Relaxed surfaces of NbTa2S6 (P-31m)

Miller indices refer to the conventional cell with roughly a = 5.9 Å, c = 6.0 Å. A slab's termination, or an adsorbate's site, needn't be the most stable one. Unless it was free, the lattice is the bulk crystal's, which may come from another functional.

A (0001) slab (3 Nb, 18 S and 6 Ta atoms), relaxed in r2SCAN+D4:
27
Lattice="5.8463 0 0 -2.9231 5.063 0 0 0 29.9501" pbc="T T F"
S 3.88 0 7.446
S 0.983 1.703 7.446
S -1.94 3.36 7.446
Nb 0 0 8.966
Ta 2.923 1.688 8.965
Ta 0 3.375 8.965
S 1.966 0 10.481
S -0.983 1.703 10.481
S 1.94 3.36 10.481
S 3.88 0 13.458
S 0.983 1.703 13.458
S -1.94 3.361 13.458
Nb 0 0 14.975
Ta 2.923 1.688 14.975
Ta 0 3.375 14.975
S 1.966 0 16.493
S -0.983 1.703 16.493
S 1.94 3.361 16.493
S 3.88 0 19.469
S 0.983 1.703 19.469
S -1.94 3.36 19.469
Nb 0 0 20.984
Ta 2.923 1.688 20.985
Ta 0 3.375 20.985
S 1.966 0 22.504
S -0.983 1.703 22.504
S 1.94 3.36 22.504
